Relaxed structures from a DFT study of TiCl4 adsorbed on Si-terminated C49-TiSi2(021) (axes a < c < b)

They can include metastable forms and reference structures, such as a clean host or a free molecule. Learned potentials proposed many of the starting structures, and made any amorphous part.

A slab (Cl4Si60Ti31), relaxed in rev-vdW-DF2 with the first 50 atoms held:
95
Lattice="11.7086 0 0 -1.6479 11.592 0 0 0 27.5" pbc="T T F"
Si 1.822 2.099 6
Si 10.859 4.418 6
Si 8.188 6.736 6
Si 5.517 9.055 6
Si 2.845 11.373 6
Si 8.806 2.053 6.371
Si 6.135 4.371 6.371
Si 3.464 6.689 6.371
Si 0.793 9.008 6.371
Si 9.83 11.326 6.371
Ti 7.108 0.096 7.026
Ti 4.437 2.414 7.026
Ti 1.766 4.732 7.026
Ti -0.906 7.051 7.026
Ti 8.132 9.369 7.026
Ti 11.299 2.226 7.299
Ti 8.627 4.544 7.299
Ti 5.956 6.863 7.299
Ti 3.285 9.181 7.299
Ti 0.614 11.499 7.299
Si 9.6 0.269 7.954
Si 6.929 2.587 7.954
Si 4.258 4.906 7.954
Si 1.586 7.224 7.954
Si -1.085 9.543 7.954
Si 4.876 0.222 8.325
Si 2.205 2.541 8.325
Si -0.466 4.859 8.325
Si 8.571 7.177 8.325
Si 5.9 9.496 8.325
Si 0.732 0.844 9.162
Si 9.77 3.162 9.162
Si 7.098 5.481 9.162
Si 4.427 7.799 9.162
Si 1.756 10.117 9.162
Si 7.717 0.797 9.533
Si 5.045 3.115 9.533
Si 2.374 5.434 9.533
Si -0.297 7.752 9.533
Si 8.74 10.07 9.533
Ti 3.347 1.158 10.188
Ti 0.676 3.477 10.188
Ti 9.713 5.795 10.188
Ti 7.042 8.114 10.188
Ti 4.371 10.432 10.188
Ti 10.209 0.97 10.46
Ti 7.538 3.289 10.46
Ti 4.866 5.607 10.46
Ti 2.195 7.926 10.46
Ti -0.476 10.244 10.46
Si 5.845 1.337 11.135
Si 3.172 3.655 11.135
Si 0.501 5.975 11.135
Si 9.538 8.293 11.135
Si 6.868 10.61 11.135
Si 1.149 1.323 11.516
Si 10.186 3.642 11.516
Si 7.514 5.96 11.516
Si 4.843 8.278 11.516
Si 2.172 10.597 11.516
Si 8.716 1.948 12.327
Si 6.044 4.265 12.327
Si 3.372 6.584 12.327
Si 0.702 8.903 12.328
Si 9.739 11.221 12.326
Si 3.929 1.822 12.812
Si 1.251 4.146 12.813
Si 10.289 6.465 12.808
Si 7.619 8.778 12.813
Si 4.953 11.097 12.807
Ti 11.25 2.169 13.335
Ti 8.581 4.488 13.339
Ti 5.907 6.806 13.339
Ti 3.236 9.128 13.339
Ti 0.564 11.443 13.335
Ti 6.462 2.047 13.617
Ti 3.789 4.365 13.617
Ti 1.117 6.685 13.617
Ti 10.154 9.004 13.614
Ti 7.485 11.32 13.614
Si 2.117 2.439 14.339
Si 4.804 0.12 14.362
Si -0.557 4.773 14.363
Si 8.489 7.081 14.367
Si 5.816 9.401 14.367
Si 8.887 2.142 14.645
Si 6.217 4.462 14.644
Si 3.543 6.783 14.644
Si 0.87 9.101 14.645
Si 9.91 11.418 14.646
Cl 2.783 0.447 17.475
Cl 0.054 2.77 17.478
Cl 3.44 3.983 17.759
Ti 2.06 2.361 18.267
Cl 1.927 2.201 20.439

A slab (Cl4Si60Ti31), relaxed in rev-vdW-DF2 with the first 50 atoms held:
95
Lattice="11.7086 0 0 -1.6479 11.592 0 0 0 27.5" pbc="T T F"
Si 1.822 2.099 6
Si 10.859 4.418 6
Si 8.188 6.736 6
Si 5.517 9.055 6
Si 2.845 11.373 6
Si 8.806 2.053 6.371
Si 6.135 4.371 6.371
Si 3.464 6.689 6.371
Si 0.793 9.008 6.371
Si 9.83 11.326 6.371
Ti 7.108 0.096 7.026
Ti 4.437 2.414 7.026
Ti 1.766 4.732 7.026
Ti -0.906 7.051 7.026
Ti 8.132 9.369 7.026
Ti 11.299 2.226 7.299
Ti 8.627 4.544 7.299
Ti 5.956 6.863 7.299
Ti 3.285 9.181 7.299
Ti 0.614 11.499 7.299
Si 9.6 0.269 7.954
Si 6.929 2.587 7.954
Si 4.258 4.906 7.954
Si 1.586 7.224 7.954
Si -1.085 9.543 7.954
Si 4.876 0.222 8.325
Si 2.205 2.541 8.325
Si -0.466 4.859 8.325
Si 8.571 7.177 8.325
Si 5.9 9.496 8.325
Si 0.732 0.844 9.162
Si 9.77 3.162 9.162
Si 7.098 5.481 9.162
Si 4.427 7.799 9.162
Si 1.756 10.117 9.162
Si 7.717 0.797 9.533
Si 5.045 3.115 9.533
Si 2.374 5.434 9.533
Si -0.297 7.752 9.533
Si 8.74 10.07 9.533
Ti 3.347 1.158 10.188
Ti 0.676 3.477 10.188
Ti 9.713 5.795 10.188
Ti 7.042 8.114 10.188
Ti 4.371 10.432 10.188
Ti 10.209 0.97 10.46
Ti 7.538 3.289 10.46
Ti 4.866 5.607 10.46
Ti 2.195 7.926 10.46
Ti -0.476 10.244 10.46
Si 5.844 1.337 11.136
Si 3.172 3.655 11.136
Si 0.501 5.974 11.136
Si 9.539 8.293 11.136
Si 6.868 10.611 11.136
Si 1.149 1.324 11.516
Si 10.186 3.642 11.516
Si 7.515 5.961 11.516
Si 4.843 8.279 11.516
Si 2.173 10.597 11.515
Si 8.715 1.948 12.328
Si 6.045 4.266 12.326
Si 3.372 6.584 12.327
Si 0.702 8.903 12.327
Si 9.738 11.221 12.324
Si 3.927 1.824 12.813
Si 1.254 4.144 12.814
Si 10.29 6.464 12.812
Si 7.62 8.78 12.813
Si 4.95 11.098 12.813
Ti 11.251 2.171 13.335
Ti 8.579 4.49 13.337
Ti 5.908 6.808 13.337
Ti 3.238 9.125 13.338
Ti 0.567 11.444 13.334
Ti 6.461 2.048 13.616
Ti 3.79 4.367 13.612
Ti 1.118 6.685 13.616
Ti 10.156 9.006 13.617
Ti 7.487 11.322 13.617
Si 2.115 2.434 14.35
Si 4.793 0.124 14.364
Si -0.554 4.763 14.362
Si 8.489 7.083 14.367
Si 5.818 9.4 14.367
Si 8.887 2.144 14.645
Si 6.215 4.464 14.643
Si 3.543 6.779 14.644
Si 0.871 9.1 14.645
Si 9.911 11.42 14.643
Cl 4.352 2.309 17.513
Cl 1.427 4.426 17.518
Cl 1.06 0.832 17.668
Ti 2.303 2.555 18.242
Cl 2.358 2.637 20.422

A slab (Cl4Si60Ti31), relaxed in rev-vdW-DF2 with the first 50 atoms held:
95
Lattice="11.7086 0 0 -1.6479 11.592 0 0 0 27.5" pbc="T T F"
Si 1.822 2.099 6
Si 10.859 4.418 6
Si 8.188 6.736 6
Si 5.517 9.055 6
Si 2.845 11.373 6
Si 8.806 2.053 6.371
Si 6.135 4.371 6.371
Si 3.464 6.689 6.371
Si 0.793 9.008 6.371
Si 9.83 11.326 6.371
Ti 7.108 0.096 7.026
Ti 4.437 2.414 7.026
Ti 1.766 4.732 7.026
Ti -0.906 7.051 7.026
Ti 8.132 9.369 7.026
Ti 11.299 2.226 7.299
Ti 8.627 4.544 7.299
Ti 5.956 6.863 7.299
Ti 3.285 9.181 7.299
Ti 0.614 11.499 7.299
Si 9.6 0.269 7.954
Si 6.929 2.587 7.954
Si 4.258 4.906 7.954
Si 1.586 7.224 7.954
Si -1.085 9.543 7.954
Si 4.876 0.222 8.325
Si 2.205 2.541 8.325
Si -0.466 4.859 8.325
Si 8.571 7.177 8.325
Si 5.9 9.496 8.325
Si 0.732 0.844 9.162
Si 9.77 3.162 9.162
Si 7.098 5.481 9.162
Si 4.427 7.799 9.162
Si 1.756 10.117 9.162
Si 7.717 0.797 9.533
Si 5.045 3.115 9.533
Si 2.374 5.434 9.533
Si -0.297 7.752 9.533
Si 8.74 10.07 9.533
Ti 3.347 1.158 10.188
Ti 0.676 3.477 10.188
Ti 9.713 5.795 10.188
Ti 7.042 8.114 10.188
Ti 4.371 10.432 10.188
Ti 10.209 0.97 10.46
Ti 7.538 3.289 10.46
Ti 4.866 5.607 10.46
Ti 2.195 7.926 10.46
Ti -0.476 10.244 10.46
Si 5.843 1.338 11.135
Si 3.172 3.656 11.136
Si 0.502 5.973 11.135
Si 9.539 8.292 11.135
Si 6.867 10.611 11.136
Si 1.148 1.323 11.516
Si 10.186 3.641 11.516
Si 7.515 5.96 11.515
Si 4.843 8.278 11.515
Si 2.172 10.598 11.515
Si 8.714 1.947 12.326
Si 6.044 4.266 12.328
Si 3.372 6.584 12.327
Si 0.702 8.903 12.328
Si 9.738 11.22 12.327
Si 3.924 1.828 12.809
Si 1.253 4.142 12.813
Si 10.296 6.46 12.807
Si 7.624 8.777 12.812
Si 4.946 11.101 12.814
Ti 11.249 2.169 13.34
Ti 8.579 4.491 13.338
Ti 5.907 6.807 13.335
Ti 3.235 9.125 13.335
Ti 0.567 11.444 13.339
Ti 6.46 2.049 13.617
Ti 3.788 4.367 13.615
Ti 1.119 6.683 13.614
Ti 10.156 9.002 13.617
Ti 7.483 11.321 13.618
Si 5.812 9.392 14.34
Si 4.786 0.135 14.364
Si 2.123 2.445 14.367
Si -0.55 4.765 14.367
Si 8.498 7.074 14.36
Si 8.886 2.148 14.642
Si 6.213 4.465 14.646
Si 3.545 6.783 14.646
Si 0.873 9.097 14.645
Si 9.911 11.417 14.644
Cl 6.752 7.644 17.539
Cl 3.786 9.671 17.491
Cl 7.034 11.238 17.681
Ti 5.834 9.498 18.261
Cl 5.745 9.415 20.439

A slab (Cl4Si60Ti31), relaxed in rev-vdW-DF2 with the first 50 atoms held:
95
Lattice="11.7086 0 0 -1.6479 11.592 0 0 0 27.5" pbc="T T F"
Si 1.822 2.099 6
Si 10.859 4.418 6
Si 8.188 6.736 6
Si 5.517 9.055 6
Si 2.845 11.373 6
Si 8.806 2.053 6.371
Si 6.135 4.371 6.371
Si 3.464 6.689 6.371
Si 0.793 9.008 6.371
Si 9.83 11.326 6.371
Ti 7.108 0.096 7.026
Ti 4.437 2.414 7.026
Ti 1.766 4.732 7.026
Ti -0.906 7.051 7.026
Ti 8.132 9.369 7.026
Ti 11.299 2.226 7.299
Ti 8.627 4.544 7.299
Ti 5.956 6.863 7.299
Ti 3.285 9.181 7.299
Ti 0.614 11.499 7.299
Si 9.6 0.269 7.954
Si 6.929 2.587 7.954
Si 4.258 4.906 7.954
Si 1.586 7.224 7.954
Si -1.085 9.543 7.954
Si 4.876 0.222 8.325
Si 2.205 2.541 8.325
Si -0.466 4.859 8.325
Si 8.571 7.177 8.325
Si 5.9 9.496 8.325
Si 0.732 0.844 9.162
Si 9.77 3.162 9.162
Si 7.098 5.481 9.162
Si 4.427 7.799 9.162
Si 1.756 10.117 9.162
Si 7.717 0.797 9.533
Si 5.045 3.115 9.533
Si 2.374 5.434 9.533
Si -0.297 7.752 9.533
Si 8.74 10.07 9.533
Ti 3.347 1.158 10.188
Ti 0.676 3.477 10.188
Ti 9.713 5.795 10.188
Ti 7.042 8.114 10.188
Ti 4.371 10.432 10.188
Ti 10.209 0.97 10.46
Ti 7.538 3.289 10.46
Ti 4.866 5.607 10.46
Ti 2.195 7.926 10.46
Ti -0.476 10.244 10.46
Si 5.843 1.338 11.135
Si 3.174 3.655 11.135
Si 0.502 5.973 11.135
Si 9.538 8.292 11.136
Si 6.867 10.611 11.135
Si 1.148 1.323 11.516
Si 10.186 3.642 11.515
Si 7.514 5.96 11.515
Si 4.843 8.279 11.515
Si 2.171 10.597 11.516
Si 8.715 1.948 12.328
Si 6.044 4.265 12.327
Si 3.373 6.584 12.328
Si 0.701 8.902 12.327
Si 9.738 11.22 12.327
Si 3.924 1.823 12.813
Si 1.258 4.142 12.808
Si 10.295 6.459 12.813
Si 7.617 8.783 12.813
Si 4.947 11.102 12.808
Ti 11.25 2.172 13.339
Ti 8.578 4.488 13.335
Ti 5.907 6.806 13.335
Ti 3.239 9.125 13.339
Ti 0.564 11.442 13.339
Ti 6.459 2.049 13.614
Ti 3.79 4.365 13.614
Ti 1.119 6.684 13.617
Ti 10.155 9.002 13.617
Ti 7.483 11.322 13.617
Si 8.482 7.075 14.339
Si 4.794 0.126 14.367
Si 2.122 2.446 14.367
Si -0.539 4.757 14.363
Si 5.809 9.409 14.363
Si 8.884 2.146 14.645
Si 6.216 4.464 14.646
Si 3.545 6.779 14.645
Si 0.875 9.099 14.643
Si 9.909 11.42 14.643
Cl 9.164 5.12 17.492
Cl 6.464 7.485 17.494
Cl 9.873 8.655 17.706
Ti 8.476 7.058 18.254
Cl 8.374 6.941 20.43

A slab (Cl4Si60Ti31), relaxed in rev-vdW-DF2 with the first 50 atoms held:
95
Lattice="11.7086 0 0 -1.6479 11.592 0 0 0 27.5" pbc="T T F"
Si 1.822 2.099 6
Si 10.859 4.418 6
Si 8.188 6.736 6
Si 5.517 9.055 6
Si 2.845 11.373 6
Si 8.806 2.053 6.371
Si 6.135 4.371 6.371
Si 3.464 6.689 6.371
Si 0.793 9.008 6.371
Si 9.83 11.326 6.371
Ti 7.108 0.096 7.026
Ti 4.437 2.414 7.026
Ti 1.766 4.732 7.026
Ti -0.906 7.051 7.026
Ti 8.132 9.369 7.026
Ti 11.299 2.226 7.299
Ti 8.627 4.544 7.299
Ti 5.956 6.863 7.299
Ti 3.285 9.181 7.299
Ti 0.614 11.499 7.299
Si 9.6 0.269 7.954
Si 6.929 2.587 7.954
Si 4.258 4.906 7.954
Si 1.586 7.224 7.954
Si -1.085 9.543 7.954
Si 4.876 0.222 8.325
Si 2.205 2.541 8.325
Si -0.466 4.859 8.325
Si 8.571 7.177 8.325
Si 5.9 9.496 8.325
Si 0.732 0.844 9.162
Si 9.77 3.162 9.162
Si 7.098 5.481 9.162
Si 4.427 7.799 9.162
Si 1.756 10.117 9.162
Si 7.717 0.797 9.533
Si 5.045 3.115 9.533
Si 2.374 5.434 9.533
Si -0.297 7.752 9.533
Si 8.74 10.07 9.533
Ti 3.347 1.158 10.188
Ti 0.676 3.477 10.188
Ti 9.713 5.795 10.188
Ti 7.042 8.114 10.188
Ti 4.371 10.432 10.188
Ti 10.209 0.97 10.46
Ti 7.538 3.289 10.46
Ti 4.866 5.607 10.46
Ti 2.195 7.926 10.46
Ti -0.476 10.244 10.46
Si 5.843 1.337 11.136
Si 3.173 3.656 11.136
Si 0.502 5.974 11.136
Si 9.539 8.292 11.136
Si 6.867 10.611 11.136
Si 1.149 1.324 11.516
Si 10.186 3.642 11.516
Si 7.515 5.96 11.516
Si 4.844 8.279 11.516
Si 2.172 10.598 11.516
Si 8.715 1.948 12.326
Si 6.044 4.266 12.327
Si 3.372 6.583 12.323
Si 0.701 8.903 12.328
Si 9.739 11.221 12.326
Si 3.924 1.826 12.813
Si 1.254 4.143 12.813
Si 10.293 6.461 12.813
Si 7.621 8.78 12.814
Si 4.948 11.099 12.814
Ti 11.251 2.171 13.337
Ti 8.58 4.489 13.338
Ti 5.909 6.807 13.334
Ti 3.237 9.126 13.335
Ti 0.565 11.445 13.338
Ti 6.46 2.048 13.616
Ti 3.79 4.369 13.617
Ti 1.121 6.685 13.617
Ti 10.156 9.003 13.616
Ti 7.485 11.322 13.612
Si 4.789 0.127 14.363
Si 2.122 2.446 14.367
Si -0.548 4.764 14.367
Si 8.488 7.078 14.363
Si 5.809 9.39 14.35
Si 8.886 2.143 14.644
Si 6.214 4.463 14.645
Si 3.545 6.783 14.643
Si 0.873 9.099 14.645
Si 9.909 11.418 14.643
Cl 7.989 9.148 17.517
Cl 5.201 11.443 17.529
Cl 4.61 7.878 17.663
Ti 5.958 9.518 18.244
Cl 6.018 9.579 20.425
